Relaxed structures: Fm-3m CaO(100) on P-3m1 La2O3(0001)

8 cells of CaO(100) on 7 of La2O3(0001), with [01-1] along [1-100]; the film is strained by +1.3% and +0.3% in the plane and −0.1% along its normal. The learned potential PET-MAD placed the film on the substrate, for up to three pairs of terminations. DFT then relaxed up to 6 Å on each side of the interface, with the rest of the substrate held and the rest of the film rigid, and the same atoms of each slab alone.

The interface (64 Ca, 42 La and 127 O atoms), relaxed in r2SCAN+rVV10:
233
Lattice="0 6.7967 0 -13.7343 -3.3984 0 0 0 50.4" pbc="T T F"
O -9.812 -1.136 7.472
O -5.888 -1.136 7.472
O -11.774 2.262 7.472
O -7.85 2.262 7.472
O -3.925 2.262 7.472
O -0.001 2.262 7.472
O -1.963 5.66 7.472
La -11.775 -2.271 8.1
La -9.813 1.127 8.1
La -5.889 1.127 8.1
La -1.965 1.127 8.1
La -7.851 4.525 8.1
La -3.927 4.525 8.1
La -0.003 4.525 8.1
O -13.732 -3.392 9.635
O -11.77 0.007 9.635
O -7.846 0.007 9.635
O -3.922 0.007 9.635
O -9.808 3.405 9.635
O -5.883 3.405 9.635
O -1.959 3.405 9.635
La -9.813 -1.135 11.129
La -5.889 -1.135 11.129
La -11.775 2.263 11.129
La -7.851 2.263 11.129
La -3.927 2.263 11.129
La -0.003 2.263 11.129
La -1.965 5.662 11.129
O -11.77 -2.265 11.802
O -13.732 1.134 11.802
O -9.808 1.134 11.802
O -5.884 1.134 11.802
O -1.96 1.134 11.802
O -7.846 4.532 11.802
O -3.922 4.532 11.802
O -9.81 -1.133 13.568
O -5.886 -1.133 13.568
O -11.772 2.266 13.568
O -7.848 2.266 13.568
O -3.924 2.266 13.568
O 0 2.266 13.568
O -1.962 5.664 13.568
La -11.772 -2.266 14.226
La -9.81 1.133 14.226
La -5.886 1.133 14.226
La -1.962 1.133 14.226
La -7.848 4.531 14.226
La -3.924 4.531 14.226
La 0 4.531 14.226
O -11.772 0 15.717
O -7.848 0 15.717
O -3.924 0 15.717
O 0 0 15.717
O -9.81 3.398 15.717
O -5.886 3.398 15.717
O -1.962 3.398 15.717
La -9.81 -1.133 17.207
La -5.886 -1.133 17.207
La -11.772 2.266 17.207
La -7.848 2.266 17.207
La -3.924 2.266 17.207
La 0 2.266 17.207
La -1.962 5.664 17.207
O -11.772 -2.266 17.866
O -9.81 1.133 17.866
O -5.886 1.133 17.866
O -1.962 1.133 17.866
O -7.848 4.531 17.866
O -3.924 4.531 17.866
O 0 4.531 17.866
O -5.892 -1.144 19.648
O -11.767 2.254 19.649
O -1.962 5.637 19.632
O -9.818 -1.125 19.654
O -7.841 2.273 19.654
O -3.92 2.282 19.662
O -0.004 2.282 19.662
La -11.786 -2.269 20.315
La -13.722 1.148 20.306
La -9.784 1.138 20.318
La -5.871 1.13 20.315
La -1.962 1.115 20.303
La -7.874 4.537 20.318
La -3.938 4.547 20.307
O -3.828 -0.043 21.729
O -0.094 6.753 21.729
O -7.71 -0.002 21.767
O -9.949 3.396 21.765
O -11.697 0.009 21.854
O -5.964 3.408 21.851
O -1.963 3.433 21.913
La -1.964 5.704 23.187
La -6.031 -1.116 23.26
La -11.632 2.282 23.255
La -9.991 -1.102 23.387
La -7.668 2.296 23.383
La -3.849 2.341 23.409
La -0.073 2.341 23.408
O -11.931 -2.325 23.92
O -9.619 1.126 23.883
O -5.727 1.075 23.919
O -13.627 1.174 23.911
O -8.041 4.522 23.884
O -4.036 4.572 23.91
O -1.96 1.081 23.955
O -10.451 -0.872 26.113
O -7.198 2.527 26.116
Ca -12.226 -2.526 26.241
O -6.96 -0.859 26.249
Ca -8.97 0.913 26.209
Ca -5.423 0.873 26.24
O -3.684 2.553 26.162
O -0.23 2.554 26.164
Ca -8.679 4.31 26.21
Ca -12.415 0.922 26.255
Ca -1.957 0.868 26.278
O -10.686 2.541 26.254
Ca -5.231 4.32 26.253
Ca -1.954 4.303 26.326
O -3.605 -0.799 26.405
O -0.305 5.999 26.407
O -12.24 -2.495 28.63
Ca -10.531 -0.826 28.588
Ca -7.092 -0.814 28.593
O -12.268 0.856 28.597
O -8.841 0.879 28.585
O -5.408 0.903 28.629
Ca -10.555 2.585 28.594
Ca -7.116 2.572 28.588
Ca -3.679 2.562 28.624
Ca -0.234 2.562 28.625
O -1.956 4.246 28.616
O -8.806 4.279 28.586
O -5.379 4.255 28.596
Ca -3.669 -0.799 28.651
O -1.957 0.913 28.665
Ca -0.244 5.998 28.651
Ca -12.257 -2.518 30.994
O -10.54 -0.819 30.994
O -7.107 -0.819 30.994
O -3.673 -0.819 30.994
Ca -12.257 0.88 30.994
Ca -8.824 0.88 30.994
Ca -5.39 0.88 30.994
Ca -1.957 0.88 30.994
O -10.54 2.579 30.994
O -7.107 2.579 30.994
O -3.673 2.579 30.994
O -0.24 2.579 30.994
Ca -8.824 4.278 30.994
Ca -5.39 4.278 30.994
Ca -1.957 4.278 30.994
O -0.24 5.978 30.994
O -12.257 -2.518 33.387
Ca -10.54 -0.819 33.387
Ca -7.107 -0.819 33.387
Ca -3.673 -0.819 33.387
O -12.257 0.88 33.387
O -8.824 0.88 33.387
O -5.39 0.88 33.387
O -1.957 0.88 33.387
Ca -10.54 2.579 33.387
Ca -7.107 2.579 33.387
Ca -3.673 2.579 33.387
Ca -0.24 2.579 33.387
O -8.824 4.278 33.387
O -5.39 4.278 33.387
O -1.957 4.278 33.387
Ca -0.24 5.978 33.387
Ca -12.257 -2.518 35.781
O -10.54 -0.819 35.781
O -7.107 -0.819 35.781
O -3.673 -0.819 35.781
Ca -12.257 0.88 35.781
Ca -8.824 0.88 35.781
Ca -5.39 0.88 35.781
Ca -1.957 0.88 35.781
O -10.54 2.579 35.781
O -7.107 2.579 35.781
O -3.673 2.579 35.781
O -0.24 2.579 35.781
Ca -8.824 4.278 35.781
Ca -5.39 4.278 35.781
Ca -1.957 4.278 35.781
O -0.24 5.978 35.781
O -12.257 -2.518 38.174
Ca -10.54 -0.819 38.174
Ca -7.107 -0.819 38.174
Ca -3.673 -0.819 38.174
O -12.257 0.88 38.174
O -8.824 0.88 38.174
O -5.39 0.88 38.174
O -1.957 0.88 38.174
Ca -10.54 2.579 38.174
Ca -7.107 2.579 38.174
Ca -3.673 2.579 38.174
Ca -0.24 2.579 38.174
O -8.824 4.278 38.174
O -5.39 4.278 38.174
O -1.957 4.278 38.174
Ca -0.24 5.978 38.174
O -10.542 -0.82 40.548
O -7.108 -0.82 40.548
O -3.675 -0.82 40.548
O -10.542 2.579 40.548
O -7.108 2.579 40.548
O -3.675 2.579 40.548
O -0.241 2.579 40.548
O -0.241 5.977 40.548
Ca -12.256 -2.519 40.557
Ca -12.256 0.879 40.557
Ca -8.823 0.879 40.557
Ca -5.389 0.879 40.557
Ca -1.955 0.879 40.557
Ca -8.823 4.278 40.557
Ca -5.389 4.278 40.557
Ca -1.955 4.278 40.557
O -12.258 -2.521 42.883
Ca -10.54 -0.822 42.911
Ca -7.106 -0.822 42.911
Ca -3.673 -0.822 42.911
O -12.258 0.877 42.883
O -8.824 0.877 42.883
O -5.391 0.877 42.883
O -1.957 0.877 42.883
Ca -10.54 2.576 42.911
Ca -7.106 2.576 42.911
Ca -3.673 2.576 42.911
Ca -0.239 2.576 42.911
O -8.824 4.275 42.883
O -5.391 4.275 42.883
O -1.957 4.275 42.883
Ca -0.239 5.975 42.911

The strained slab of Fm-3m CaO(100) alone (64 Ca and 64 O atoms), relaxed in r2SCAN+rVV10:
128
Lattice="0 6.7967 0 -13.7343 -3.3984 0 0 0 30.24" pbc="T T F"
Ca -12.257 -2.517 6.803
O -10.54 -0.817 6.822
O -7.107 -0.817 6.822
O -3.673 -0.817 6.822
Ca -12.257 0.882 6.803
Ca -8.823 0.882 6.803
Ca -5.389 0.882 6.803
Ca -1.956 0.882 6.803
O -10.54 2.581 6.822
O -7.107 2.581 6.822
O -3.673 2.581 6.822
O -0.24 2.581 6.822
Ca -8.823 4.28 6.803
Ca -5.389 4.28 6.803
Ca -1.956 4.28 6.803
O -0.24 5.979 6.822
O -12.257 -2.516 9.142
O -12.257 0.882 9.142
O -8.823 0.882 9.142
O -5.39 0.882 9.142
O -1.956 0.882 9.142
O -8.823 4.281 9.142
O -5.39 4.281 9.142
O -1.956 4.281 9.142
Ca -10.54 -0.817 9.152
Ca -7.107 -0.817 9.152
Ca -3.673 -0.817 9.152
Ca -10.54 2.581 9.152
Ca -7.107 2.581 9.152
Ca -3.673 2.581 9.152
Ca -0.239 2.581 9.152
Ca -0.239 5.98 9.152
Ca -12.257 -2.515 11.53
O -10.54 -0.816 11.53
O -7.106 -0.816 11.53
O -3.673 -0.816 11.53
Ca -12.257 0.883 11.53
Ca -8.823 0.883 11.53
Ca -5.39 0.883 11.53
Ca -1.956 0.883 11.53
O -10.54 2.582 11.53
O -7.106 2.582 11.53
O -3.673 2.582 11.53
O -0.239 2.582 11.53
Ca -8.823 4.281 11.53
Ca -5.39 4.281 11.53
Ca -1.956 4.281 11.53
O -0.239 5.981 11.53
O -12.257 -2.515 13.924
Ca -10.54 -0.816 13.924
Ca -7.106 -0.816 13.924
Ca -3.673 -0.816 13.924
O -12.257 0.883 13.924
O -8.823 0.883 13.924
O -5.39 0.883 13.924
O -1.956 0.883 13.924
Ca -10.54 2.582 13.924
Ca -7.106 2.582 13.924
Ca -3.673 2.582 13.924
Ca -0.239 2.582 13.924
O -8.823 4.281 13.924
O -5.39 4.281 13.924
O -1.956 4.281 13.924
Ca -0.239 5.981 13.924
Ca -12.257 -2.515 16.317
O -10.54 -0.816 16.317
O -7.106 -0.816 16.317
O -3.673 -0.816 16.317
Ca -12.257 0.883 16.317
Ca -8.823 0.883 16.317
Ca -5.39 0.883 16.317
Ca -1.956 0.883 16.317
O -10.54 2.582 16.317
O -7.106 2.582 16.317
O -3.673 2.582 16.317
O -0.239 2.582 16.317
Ca -8.823 4.281 16.317
Ca -5.39 4.281 16.317
Ca -1.956 4.281 16.317
O -0.239 5.981 16.317
O -12.257 -2.515 18.711
Ca -10.54 -0.816 18.711
Ca -7.106 -0.816 18.711
Ca -3.673 -0.816 18.711
O -12.257 0.883 18.711
O -8.823 0.883 18.711
O -5.39 0.883 18.711
O -1.956 0.883 18.711
Ca -10.54 2.582 18.711
Ca -7.106 2.582 18.711
Ca -3.673 2.582 18.711
Ca -0.239 2.582 18.711
O -8.823 4.281 18.711
O -5.39 4.281 18.711
O -1.956 4.281 18.711
Ca -0.239 5.981 18.711
Ca -12.256 -2.516 21.094
O -10.541 -0.817 21.085
O -7.108 -0.817 21.085
O -3.674 -0.817 21.085
Ca -12.256 0.882 21.094
Ca -8.822 0.882 21.094
Ca -5.389 0.882 21.094
Ca -1.955 0.882 21.094
O -10.541 2.582 21.085
O -7.108 2.582 21.085
O -3.674 2.582 21.085
O -0.241 2.582 21.085
Ca -8.822 4.281 21.094
Ca -5.389 4.281 21.094
Ca -1.955 4.281 21.094
O -0.241 5.98 21.085
O -12.258 -2.518 23.419
Ca -10.539 -0.819 23.448
Ca -7.106 -0.819 23.448
Ca -3.672 -0.819 23.448
O -12.258 0.88 23.419
O -8.824 0.88 23.419
O -5.39 0.88 23.419
O -1.957 0.88 23.419
Ca -10.539 2.579 23.448
Ca -7.106 2.579 23.448
Ca -3.672 2.579 23.448
Ca -0.238 2.579 23.448
O -8.824 4.278 23.419
O -5.39 4.278 23.419
O -1.957 4.278 23.419
Ca -0.238 5.978 23.448
